Relaxed structures from a DFT study of a free-standing 1.21 nm diameter [100] nanowire of CoSi (P213); 48 atoms per repeat

They can include metastable forms, forms that only their symmetry keeps from distorting, and reference structures, such as a clean host or a free molecule. Many lattices were held, and may come from another functional.

A wire (24 Co and 24 Si atoms), relaxed in PBEsol:
48
Lattice="4.3833 0 0 0 22.8 0 0 -11.4 19.7454" pbc="T F F"
Si 1.435 4.683 5.149
Co 0.658 6.822 5.199
Si 1.54 8.951 5.247
Co 0.628 2.596 5.256
Si 2.863 6.883 5.745
Si 2.819 2.503 5.867
Co 3.646 4.694 5.981
Co 3.726 8.963 5.986
Si 0.659 3.4 7.308
Co 1.553 5.601 7.272
Si 0.694 7.752 7.311
Co 1.588 9.883 7.316
Co 1.542 1.317 7.372
Si 3.751 10.059 7.982
Si 3.704 1.133 8.055
Si 3.691 5.577 8.08
Co 2.823 3.449 8.172
Co 2.855 7.776 8.158
Co 0.668 2.565 9.411
Co 0.643 6.871 9.419
Si 1.639 0.418 9.516
Si 1.505 4.752 9.477
Si 1.518 9.09 9.46
Co 0.576 11.092 9.557
Si 2.798 11.246 10.207
Co 3.83 0.475 10.283
Si 2.912 2.558 10.273
Co 3.751 4.71 10.319
Si 2.872 6.907 10.263
Co 3.754 9.002 10.34
Co 1.636 1.301 11.624
Co 1.549 5.598 11.602
Co 1.512 9.909 11.614
Si 0.691 3.373 11.654
Si 0.676 7.729 11.67
Si 3.801 1.16 12.439
Co 2.82 3.45 12.454
Si 3.701 5.552 12.463
Co 2.812 7.727 12.457
Si 3.685 9.939 12.451
Co 0.655 2.556 13.754
Co 0.674 6.855 13.773
Si 1.455 9.099 13.85
Si 1.51 4.719 14.004
Si 2.851 2.486 14.498
Co 3.711 4.664 14.539
Co 3.665 8.947 14.47
Si 2.89 6.805 14.593

A wire (24 Co and 24 Si atoms), relaxed in r2SCAN:
48
Lattice="4.3833 0 0 0 22.8 0 0 -11.4 19.7454" pbc="T F F"
Co 0.62 2.599 5.248
Si 1.435 4.68 5.156
Co 0.651 6.812 5.198
Si 1.54 8.937 5.246
Si 2.853 6.883 5.737
Si 2.81 2.511 5.856
Co 3.643 4.698 5.994
Co 3.727 8.958 5.985
Si 0.657 3.399 7.301
Co 1.551 5.604 7.273
Si 0.691 7.755 7.31
Co 1.583 9.881 7.31
Co 1.541 1.318 7.37
Si 3.745 10.057 7.985
Si 3.705 1.14 8.054
Si 3.69 5.579 8.089
Co 2.818 3.451 8.17
Co 2.851 7.776 8.16
Co 0.675 2.564 9.407
Co 0.643 6.873 9.417
Si 1.656 0.423 9.514
Si 1.508 4.754 9.478
Si 1.52 9.099 9.455
Co 0.564 11.098 9.558
Si 2.79 11.245 10.21
Co 3.846 0.475 10.282
Si 2.92 2.555 10.272
Co 3.754 4.707 10.32
Si 2.871 6.907 10.264
Co 3.759 9.003 10.336
Co 1.647 1.306 11.623
Co 1.554 5.601 11.601
Co 1.515 9.907 11.616
Si 0.696 3.375 11.651
Si 0.676 7.729 11.668
Si 3.808 1.164 12.438
Co 2.825 3.449 12.459
Si 3.705 5.553 12.462
Co 2.813 7.729 12.462
Si 3.69 9.935 12.451
Co 0.661 2.553 13.753
Co 0.67 6.849 13.769
Si 1.435 9.092 13.851
Si 1.521 4.719 14.021
Si 2.856 2.492 14.506
Co 3.719 4.662 14.536
Co 3.64 8.945 14.475
Si 2.887 6.8 14.592

A wire (24 Co and 24 Si atoms, net moment 1.1 μB), relaxed in r2SCAN:
48
Lattice="4.3833 0 0 0 22.8 0 0 -11.4 19.7454" pbc="T F F"
Si 1.467 4.68 5.129
Co 0.598 2.556 5.228
Co 0.634 6.804 5.171
Si 1.537 8.928 5.221
Si 2.835 6.858 5.689
Si 2.799 2.515 5.821
Co 3.68 4.668 5.995
Co 3.714 8.961 6.005
Si 0.66 3.396 7.31
Co 1.558 5.601 7.267
Si 0.683 7.744 7.299
Co 1.58 9.892 7.292
Co 1.565 1.314 7.359
Si 3.748 1.121 7.984
Si 3.727 10.069 8.007
Si 3.696 5.581 8.075
Co 2.816 3.461 8.17
Co 2.837 7.788 8.161
Co 0.635 2.558 9.413
Co 0.627 6.88 9.414
Si 1.608 0.405 9.497
Si 1.503 4.751 9.479
Si 1.534 9.115 9.463
Co 0.582 11.142 9.577
Si 2.78 11.289 10.153
Co 3.814 0.447 10.281
Si 2.889 2.561 10.269
Co 3.753 4.703 10.317
Si 2.868 6.912 10.274
Co 3.763 9 10.351
Co 1.627 1.302 11.591
Co 1.553 5.603 11.597
Co 1.578 9.899 11.61
Si 0.676 3.37 11.673
Si 0.686 7.745 11.682
Si 3.775 1.186 12.456
Co 2.811 3.451 12.462
Si 3.704 5.551 12.465
Co 2.815 7.734 12.473
Si 3.73 9.936 12.472
Co 0.651 2.544 13.766
Co 0.677 6.833 13.762
Si 1.463 9.112 13.892
Si 1.544 4.705 14.048
Co 3.669 8.942 14.513
Si 2.848 2.517 14.556
Co 3.74 4.665 14.574
Si 2.896 6.807 14.627
